Relaxed structures: Rh(001) on In2O3(110) (bixbyite structure)

The metal film is strained to fit the substrate, and the learned potential PET-MAD placed it. DFT then relaxed the substrate's upper half and the film's two nearest planes, with the rest of the film rigid.

The substrate's slab alone (64 In and 96 O atoms), relaxed in r2SCAN+rVV10:
160
Lattice="8.7716 0 0 2.9239 16.5399 0 0 0 31.5346" pbc="T T F"
O 6.474 0.1 5.5
O 3.55 8.37 5.5
O 3.742 2.054 5.559
O 9.59 10.324 5.559
O 8.435 2.392 5.707
O 6.102 5.756 5.714
O 5.511 10.662 5.707
O 3.178 14.026 5.714
In 1.669 1.827 5.794
In 7.517 10.097 5.794
In 7.316 4.133 5.922
In 10.224 8.248 5.914
In 4.392 12.403 5.922
In 7.3 16.518 5.914
O 2.006 6.178 6.046
O 8.055 8.102 6.023
O 7.853 14.448 6.046
O 5.131 16.372 6.023
In 4.131 6.4 6.093
In 9.979 14.67 6.093
In 7.132 1.166 7.237
In 4.208 9.436 7.237
O 8.353 5.175 7.426
O 5.429 13.445 7.426
O 1.941 2.932 7.524
O 6.291 3.176 7.482
In 7.106 6.943 7.495
O 7.789 11.202 7.524
O 3.367 11.446 7.482
In 4.182 15.213 7.495
In 4.176 2.817 7.577
In 10.024 11.087 7.577
O 3.883 4.915 7.729
O 5.048 7.526 7.733
O 9.731 13.185 7.729
O 10.895 15.795 7.733
O 5.008 0.78 7.807
In 1.675 5.075 7.827
O 2.084 9.05 7.807
In 7.523 13.345 7.827
O 7.91 8.266 9.02
O 4.986 16.536 9.02
O 8.08 1.842 9.082
O 5.156 10.112 9.082
In 7.514 3.982 9.168
In 4.59 12.252 9.168
O 2.256 6.555 9.336
O 8.103 14.825 9.336
In 1.457 2.078 9.428
O 6.542 5.849 9.417
In 4.402 6.202 9.388
In 7.304 10.348 9.428
O 3.618 14.119 9.417
In 10.25 14.472 9.388
In 4.179 0.147 9.639
In 10.027 8.417 9.639
O 3.604 2.296 9.661
O 0.834 4.162 9.713
O 9.451 10.566 9.661
O 6.682 12.432 9.713
In 7.118 7.364 10.9
In 4.194 15.634 10.9
O 6.711 3.374 11.035
O 3.786 4.893 11.02
O 3.787 11.644 11.035
O 9.634 13.163 11.02
O 4.91 7.481 11.066
O 10.757 15.751 11.066
In 7.508 1.314 11.177
In 1.66 5.449 11.177
In 4.584 9.584 11.177
In 7.508 13.719 11.177
O 5.421 0.905 11.279
O 0.954 1.244 11.336
O 9.199 7.261 11.34
O 2.497 9.175 11.279
O 6.802 9.514 11.336
O 6.275 15.531 11.34
In 4.584 2.961 11.419
In 10.431 11.231 11.419
O 9.461 4.238 12.645
O 6.537 12.508 12.645
In 4.58 6.062 12.721
O 6.801 6.225 12.682
In 10.428 14.332 12.721
O 3.877 14.495 12.682
O 3.357 1.909 12.915
O 9.205 10.179 12.915
In 4.393 0.001 12.972
In 7.31 4.125 12.992
O 2.493 6.359 13.011
In 1.469 8.271 12.972
In 4.386 12.395 12.992
O 8.341 14.629 13.011
O 7.836 2.024 13.232
In 1.277 2.2 13.239
O 4.912 10.294 13.232
In 7.125 10.47 13.239
O 5.159 4.016 13.294
O 2.235 12.286 13.294
In 1.253 5.303 14.493
In 7.101 13.573 14.493
O 5.442 1.015 14.609
O 4.888 7.039 14.588
O 9.19 7.38 14.648
O 2.518 9.285 14.609
O 10.735 15.309 14.588
O 6.266 15.65 14.648
In 7.11 6.954 14.708
In 4.186 15.224 14.708
In 4.195 2.824 14.766
In 10.043 11.094 14.766
O 0.964 0.797 14.923
O 2.084 3.379 14.934
O 7.912 4.886 14.935
O 6.811 9.067 14.923
O 7.932 11.649 14.934
O 4.989 13.156 14.935
In 7.529 0.892 14.988
In 4.605 9.162 14.988
O 5.058 4.145 16.221
O 2.267 6.028 16.187
O 10.906 12.415 16.221
O 8.115 14.298 16.187
In 1.681 8.144 16.315
In 7.529 16.414 16.315
O 8.134 2.448 16.478
O 5.21 10.718 16.478
O 3.623 1.718 16.621
In 1.497 2.081 16.639
In 4.393 6.211 16.571
O 9.471 9.989 16.621
In 7.345 10.351 16.639
In 10.241 14.481 16.571
O 6.525 6.461 16.749
O 3.601 14.731 16.749
O 6.716 0.005 16.906
In 7.13 4.295 16.88
O 3.792 8.275 16.906
In 4.206 12.565 16.88
In 4.173 3.344 18.049
In 10.021 11.614 18.049
In 7.538 1.372 18.214
O 2.065 3.37 18.191
In 1.688 5.436 18.195
O 9.752 7.514 18.23
In 4.614 9.642 18.214
O 7.913 11.64 18.191
In 7.535 13.706 18.195
O 6.829 15.784 18.23
O 0.737 0.693 18.341
In 7.713 7.217 18.274
O 6.585 8.963 18.341
In 4.789 15.486 18.274
O 8.336 5.19 18.39
O 5.412 13.46 18.39
O 6.17 2.869 18.511
O 3.828 5.439 18.485
O 3.246 11.139 18.511
O 9.675 13.709 18.485

The strained film alone (76 Rh atoms), relaxed in r2SCAN+rVV10:
76
Lattice="8.7716 0 0 2.9239 16.5399 0 0 0 31.5346" pbc="T T F"
Rh 3.237 0.553 20.857
Rh 0.621 1.424 20.857
Rh 6.776 2.295 20.857
Rh 4.16 3.165 20.857
Rh 1.544 4.036 20.857
Rh 7.7 4.906 20.857
Rh 5.083 5.777 20.857
Rh 2.467 6.647 20.857
Rh 8.623 7.518 20.857
Rh 6.007 8.388 20.857
Rh 3.391 9.259 20.857
Rh 9.546 10.129 20.857
Rh 6.93 11 20.857
Rh 4.314 11.87 20.857
Rh 10.47 12.741 20.857
Rh 7.853 13.611 20.857
Rh 5.237 14.482 20.857
Rh 11.393 15.352 20.857
Rh 8.777 16.223 20.857
Rh 7.619 0.555 22.605
Rh 5.003 1.426 22.605
Rh 2.387 2.296 22.605
Rh 8.543 3.167 22.605
Rh 5.927 4.038 22.605
Rh 3.31 4.908 22.605
Rh 9.466 5.779 22.605
Rh 6.85 6.649 22.605
Rh 4.234 7.52 22.605
Rh 1.618 8.39 22.605
Rh 7.773 9.261 22.605
Rh 5.157 10.131 22.605
Rh 2.541 11.002 22.605
Rh 8.696 11.872 22.605
Rh 6.08 12.743 22.605
Rh 3.464 13.613 22.605
Rh 9.62 14.484 22.605
Rh 7.004 15.354 22.605
Rh 4.388 16.225 22.605
Rh 3.233 0.555 24.441
Rh 0.617 1.426 24.441
Rh 6.773 2.297 24.441
Rh 4.157 3.167 24.441
Rh 1.54 4.038 24.441
Rh 7.696 4.908 24.441
Rh 5.08 5.779 24.441
Rh 2.464 6.649 24.441
Rh 8.619 7.52 24.441
Rh 6.003 8.39 24.441
Rh 3.387 9.261 24.441
Rh 9.543 10.131 24.441
Rh 6.927 11.002 24.441
Rh 4.31 11.872 24.441
Rh 10.466 12.743 24.441
Rh 7.85 13.613 24.441
Rh 5.234 14.484 24.441
Rh 11.389 15.354 24.441
Rh 8.773 16.225 24.441
Rh 7.619 0.555 26.335
Rh 5.003 1.426 26.335
Rh 2.387 2.296 26.335
Rh 8.542 3.167 26.335
Rh 5.926 4.038 26.335
Rh 3.31 4.908 26.335
Rh 9.466 5.779 26.335
Rh 6.85 6.649 26.335
Rh 4.233 7.52 26.335
Rh 1.617 8.39 26.335
Rh 7.773 9.261 26.335
Rh 5.157 10.131 26.335
Rh 2.541 11.002 26.335
Rh 8.696 11.872 26.335
Rh 6.08 12.743 26.335
Rh 3.464 13.613 26.335
Rh 9.62 14.484 26.335
Rh 7.003 15.354 26.335
Rh 4.387 16.225 26.335
